Relaxed structures from a DFT study of the aqueous equilibrium [Zr(OH)5(H2O)]⁻ ⇌ [Zr(OH)6]²⁻ + H⁺

They can include metastable forms and fragments. Learned potentials proposed many of the starting structures.

A dissolved species (6 H, 6 O and 1 Zr atoms, charge -2, singlet), relaxed in B3LYP-D4 in a continuum of water:
13
pbc="F F F"
Zr -0.097 -0.059 -0.091
O 0.268 1.562 -1.394
O 1.451 0.844 1.057
O -0.471 -1.395 1.502
O 1.322 -1.433 -0.884
O -1.758 0.991 0.725
O -1.366 -0.928 -1.536
H 1.691 0.389 1.876
H -1.052 -1.12 2.224
H -1.004 -1.554 -2.178
H 0.814 2.297 -1.085
H 2.205 -1.405 -0.489
H -2.003 1.811 0.274

A dissolved species (6 H, 6 O and 1 Zr atoms, charge -2, singlet), relaxed in B3LYP-D4 in a continuum of water:
13
pbc="F F F"
Zr -0.081 0.103 0.147
O 1.138 -1.067 1.41
O -1.134 1.07 -1.407
O -1.664 -0.075 1.542
O -0.713 -1.667 -0.861
O 0.167 1.973 1.111
O 1.734 0.367 -0.939
H 2.014 -1.342 1.106
H -1.388 0.567 -2.192
H -2.194 -0.884 1.518
H -0.418 -2.502 -0.472
H 0.864 2.556 0.781
H 1.674 0.901 -1.743

A dissolved species (6 H, 6 O and 1 Zr atoms, charge -2, singlet), relaxed in B3LYP-D4 in a continuum of water:
13
pbc="F F F"
Zr -0.026 -0.177 0.075
O 1.803 0.835 -0.337
O -0.303 -0.971 -1.863
O -1.101 1.479 -0.725
O -0.142 0.719 1.991
O 1.261 -1.779 0.553
O -1.657 -1.305 0.818
H 1.716 1.733 -0.687
H -0.888 -0.523 -2.489
H -1.271 2.208 -0.113
H 0.436 1.475 2.163
H 2.207 -1.707 0.367
H -2.033 -1.987 0.245

A dissolved species (6 H, 6 O and 1 Zr atoms, charge -2, singlet), relaxed in B3LYP-D4 in a continuum of water:
13
pbc="F F F"
Zr 0.047 -0.15 0.101
O 1.486 -0.543 1.598
O -0.66 -2.132 0.25
O -1.403 0.249 -1.406
O 0.752 1.849 -0.054
O -1.368 0.465 1.55
O 1.464 -0.755 -1.349
H 1.25 -0.409 2.525
H -1.399 -2.427 -0.298
H -1.151 0.11 -2.328
H 0.324 2.453 -0.675
H -1.414 1.394 1.812
H 2.073 -0.105 -1.726

A dissolved species (6 H, 6 O and 1 Zr atoms, charge -2, singlet), relaxed in B3LYP-D4 in a continuum of water:
13
pbc="F F F"
Zr 0.069 -0.08 -0.075
O 0.444 1.53 -1.406
O 1.165 -1.4 -1.318
O 0.078 -1.764 1.214
O -1.276 0.956 1.213
O 1.691 0.793 0.973
O -1.7 -0.578 -1.117
H -0.093 1.579 -2.208
H 1.469 -1.067 -2.173
H -0.395 -1.682 2.053
H -0.87 1.453 1.936
H 1.948 0.39 1.813
H -2.529 -0.129 -0.906

A dissolved species (6 H, 6 O and 1 Zr atoms, charge -2, singlet), relaxed in B3LYP-D4 in a continuum of water:
13
pbc="F F F"
Zr 0.059 0.111 0.038
O -1.521 1.242 -0.801
O 1.007 1.892 0.67
O -0.897 -1.683 -0.597
O 1.167 0.221 -1.766
O -1.051 0.002 1.841
O 1.633 -1.029 0.875
H 0.78 2.264 1.533
H 1.609 -1.993 0.819
H -2.259 0.79 -1.231
H -0.662 -0.468 2.591
H -0.648 -2.047 -1.457
H 0.783 0.698 -2.514

A dissolved species with 12 outer waters (30 H, 18 O and 1 Zr atoms, charge -2, singlet), relaxed in B3LYP-D4 in a continuum of water:
49
pbc="F F F"
Zr 0.397 -0.069 -0.126
O 1.021 -1.037 1.616
O 0.074 1.289 -1.772
O -1.685 -0.08 0.104
O 0.156 -1.981 -1.022
O 0.587 1.686 1.1
O 2.369 -0.042 -0.915
H 1.505 -0.538 2.292
H -0.798 1.713 -1.687
H -2.268 -0.699 -0.379
H 1.002 -2.43 -1.199
H 0.761 2.49 0.581
H 2.52 0.454 -1.732
O -3.346 -2.039 -1.21
H -2.858 -2.658 -0.619
H -2.787 -2.005 -2.019
O -2.653 0.031 2.616
H -2.358 -0.015 1.667
H -2.13 0.791 2.959
O -0.165 0.298 -4.234
H -0.047 0.695 -3.321
H -0.672 0.956 -4.731
O -1.381 -2.027 -3.219
H -0.775 -2.051 -2.426
H -1.092 -1.213 -3.687
O -1.567 -3.536 0.367
H -0.885 -3.022 -0.146
H -1.493 -3.16 1.274
O 2.505 1.282 2.887
H 1.782 1.534 2.24
H 2.541 1.999 3.537
O -0.968 2.187 3.218
H -0.399 2.044 2.407
H -1.429 3.024 3.058
O -1.058 -2.276 2.843
H -0.253 -1.858 2.432
H -1.687 -1.522 2.897
O 3.047 -2.595 -1.403
H 3.376 -2.962 -0.569
H 2.88 -1.631 -1.207
O 4.342 0.59 0.869
H 3.649 0.358 0.2
H 3.816 0.882 1.644
O -2.571 2.331 -0.689
H -2.181 2.971 -0.076
H -2.294 1.443 -0.331
O 1.496 3.482 -1.153
H 0.994 2.679 -1.469
H 0.977 4.237 -1.466

A dissolved species with 12 outer waters (30 H, 18 O and 1 Zr atoms, charge -2, singlet), relaxed in B3LYP-D4 in a continuum of water:
49
pbc="F F F"
Zr 0.127 -0.463 -0.564
O 1.328 -1.097 1.089
O -0.744 -0.084 -2.424
O -1.773 -0.655 0.429
O -0.017 -2.49 -1.072
O -0.063 1.515 0.254
O 1.981 0.122 -1.394
H 2.154 -1.536 0.826
H -1.107 -0.83 -2.929
H -2.161 -1.53 0.282
H -0.174 -3.145 -0.364
H 0.778 1.991 0.161
H 1.983 0.714 -2.173
O 3.095 1.975 0.321
H 2.745 1.278 -0.289
H 2.861 1.643 1.215
O 0.004 -2.363 3.028
H 0.559 -1.903 2.335
H -0.72 -1.716 3.19
O 2.226 0.808 2.769
H 1.896 0.075 2.177
H 1.411 1.313 2.969
O -1.965 3.13 -0.748
H -2.721 2.507 -0.662
H -1.223 2.594 -0.353
O 3.88 -1.57 -0.558
H 4.525 -1.038 -0.069
H 3.239 -0.905 -0.934
O -0.891 2.417 -3.263
H -1.28 2.825 -2.457
H -0.89 1.444 -3.028
O -3.74 0.996 -0.343
H -3.013 0.38 -0.038
H -4.317 1.101 0.428
O -0.369 1.946 2.852
H -0.642 2.864 2.995
H -0.321 1.825 1.854
O -1.964 -0.342 3.087
H -1.465 0.495 3.203
H -1.95 -0.457 2.096
O -0.748 -4.198 1.134
H -0.516 -3.584 1.877
H -0.23 -4.999 1.303
O 1.853 2.229 -3.381
H 2.271 2.945 -2.88
H 0.881 2.407 -3.315
O -1.467 -2.85 -3.257
H -2.382 -2.995 -2.977
H -0.941 -2.792 -2.402

A dissolved species with 12 outer waters (30 H, 18 O and 1 Zr atoms, charge -2, singlet), relaxed in B3LYP-D4 in a continuum of water:
49
pbc="F F F"
Zr -0.566 0.116 0.064
O 0.958 -0.761 1.247
O -1.949 1.235 -1.068
O -2.079 -0.753 1.178
O -0.784 -1.618 -1.212
O -0.302 1.876 1.193
O 1.001 0.659 -1.322
H 1.642 -0.15 1.593
H -2.575 0.67 -1.553
H -2.049 -1.659 1.544
H -0.133 -1.64 -1.928
H 0.465 1.894 1.783
H 0.698 1.076 -2.141
O 2.541 -1.479 -2.038
H 1.991 -0.69 -1.791
H 2.418 -2.094 -1.283
O 3.122 1.987 -0.382
H 2.897 2.945 -0.416
H 2.326 1.516 -0.763
O 2.055 -3.031 0.296
H 1.687 -2.188 0.681
H 1.251 -3.554 0.101
O -0.571 -4.016 -0.18
H -0.89 -4.677 -0.812
H -0.71 -3.117 -0.619
O -3.232 -1.22 -2.287
H -2.323 -1.427 -1.934
H -3.144 -1.281 -3.249
O -0.245 4.232 -0.089
H -0.28 3.365 0.409
H -0.562 3.994 -0.99
O 2.754 1.215 2.175
H 2.973 1.531 1.256
H 3.597 0.929 2.556
O 2.406 4.679 -0.353
H 1.418 4.56 -0.277
H 2.54 5.12 -1.206
O -1.181 3.269 -2.543
H -0.42 2.973 -3.063
H -1.479 2.454 -2.028
O 0.395 -2.194 3.425
H 0.613 -1.646 2.614
H 1.152 -2.788 3.534
O -1.786 -3.421 2.239
H -1.402 -3.742 1.392
H -1.008 -3.071 2.735
O -4.654 -0.122 0.868
H -4.889 0.387 1.657
H -3.686 -0.344 0.99

A dissolved species with 12 outer waters (30 H, 18 O and 1 Zr atoms, charge -2, singlet), relaxed in B3LYP-D4 in a continuum of water:
49
pbc="F F F"
Zr 0.098 0.005 0.09
O 1.952 -0.668 0.841
O -1.61 0.459 -1.104
O -0.795 -0.157 1.976
O -0.463 -2.002 -0.322
O 0.246 2.084 0.483
O 1.239 0.286 -1.728
H 2.729 -0.443 0.304
H -1.719 -0.136 -1.866
H -1.203 -1.001 2.216
H 0.168 -2.667 0.006
H -0.099 2.635 -0.243
H 0.866 0.973 -2.3
O 1.49 -1.672 -3.527
H 1.442 -0.935 -2.85
H 1.836 -1.253 -4.329
O 0.157 1.211 4.081
H 0.037 2.125 3.738
H -0.231 0.655 3.349
O -3.014 -2.564 0.422
H -2.062 -2.389 0.193
H -3.414 -1.666 0.436
O 2.718 0.653 3.11
H 1.863 0.874 3.549
H 2.44 0.104 2.332
O 2.85 2.678 1.125
H 1.911 2.534 0.843
H 2.933 2.071 1.894
O 3.747 1.007 -0.999
H 3.548 1.628 -0.264
H 2.847 0.771 -1.348
O -3.887 0.114 0.256
H -3.055 0.299 -0.269
H -4.612 0.225 -0.376
O -1.231 -2.095 -2.881
H -0.942 -2.129 -1.927
H -0.381 -1.993 -3.357
O -0.224 3.584 2.648
H -0.056 3.037 1.827
H 0.535 4.184 2.701
O -3.642 -3.391 -2.183
H -3.503 -3.147 -1.238
H -2.845 -3.027 -2.619
O 1.802 -3.35 1.021
H 2.439 -3.718 0.393
H 1.942 -2.363 0.979
O -1.288 3.008 -1.865
H -1.49 2.057 -1.635
H -2.068 3.506 -1.583

A dissolved species with 12 outer waters (30 H, 18 O and 1 Zr atoms, charge -2, singlet), relaxed in B3LYP-D4 in a continuum of water:
49
pbc="F F F"
Zr 0.27 0.518 0.023
O 1.336 -0.801 1.329
O -0.825 1.532 -1.434
O -1.468 -0.435 0.734
O 0.63 -0.908 -1.56
O 0.125 2.096 1.372
O 2.158 1.409 -0.515
H 2.291 -0.613 1.369
H -1.139 1.066 -2.223
H -1.424 -1.234 1.296
H 0.953 -1.772 -1.265
H 0.651 2.902 1.266
H 2.428 1.188 -1.425
O -1.334 -2.743 2.494
H -0.844 -2.132 3.094
H -0.625 -3.117 1.924
O -3.36 -0.958 -1.092
H -2.668 -0.781 -0.391
H -3.736 -1.82 -0.86
O 4.022 0.383 1.092
H 3.384 0.808 0.448
H 4.617 -0.147 0.541
O -1.503 -1.063 -3.165
H -0.681 -1.055 -2.596
H -2.235 -1.061 -2.505
O -1.087 1.599 3.716
H -1.97 1.353 3.364
H -0.595 1.858 2.888
O 0.26 -0.863 3.807
H -0.24 -0.015 3.861
H 0.715 -0.812 2.922
O -3.335 0.848 2.194
H -2.672 0.379 1.613
H -3.917 0.146 2.521
O -0.183 4.156 -1.764
H 0.615 4.22 -1.197
H -0.448 3.203 -1.682
O 2.046 3.994 -0.026
H 2.9 4.426 -0.174
H 2.186 3.023 -0.248
O 0.803 -3.331 0.766
H 1.084 -2.389 0.971
H 1.509 -3.892 1.117
O 2.394 0.208 -3.22
H 1.879 0.769 -3.819
H 1.71 -0.256 -2.656
O -1.629 -3.31 -4.696
H -1.576 -2.511 -4.108
H -1.474 -4.061 -4.104

A dissolved species with 12 outer waters (30 H, 18 O and 1 Zr atoms, charge -2, singlet), relaxed in B3LYP-D4 in a continuum of water:
49
pbc="F F F"
Zr 0.664 0.343 -0.547
O 1.992 -0.783 0.66
O -0.435 1.534 -1.951
O -0.974 -0.014 0.759
O -0.112 -1.378 -1.582
O 0.997 2.141 0.455
O 2.309 0.408 -1.865
H 2.686 -1.256 0.164
H -1.099 1.016 -2.447
H -1.452 -0.849 0.622
H 0.521 -1.869 -2.125
H 0.471 2.927 0.249
H 2.191 0.901 -2.695
O -0.517 0.217 3.404
H -0.752 0.16 2.438
H 0.191 0.902 3.419
O -1.002 -3.818 1.918
H -1.627 -3.898 2.654
H -0.301 -3.19 2.246
O -4.002 -0.617 -0.95
H -3.413 -1.317 -0.588
H -3.762 0.197 -0.449
O 3.535 0.193 2.651
H 2.971 -0.169 1.912
H 3.542 -0.51 3.318
O 3.907 -1.643 -1.439
H 3.376 -0.834 -1.702
H 4.796 -1.311 -1.249
O 1.538 2.099 3.101
H 1.321 2.18 2.132
H 2.302 1.48 3.095
O 1.235 2.31 -3.896
H 0.569 2.057 -3.194
H 0.892 1.919 -4.714
O -1.797 3.572 -0.973
H -1.261 2.83 -1.391
H -2.251 4.004 -1.711
O -3.109 1.597 0.545
H -2.287 1.051 0.68
H -2.793 2.354 0.004
O 0.92 -2.104 2.772
H 0.426 -1.342 3.155
H 1.341 -1.704 1.965
O -2.178 -0.482 -3.121
H -1.425 -0.901 -2.628
H -2.904 -0.48 -2.459
O -2.132 -2.601 -0.31
H -1.341 -2.267 -0.815
H -1.768 -3.054 0.485
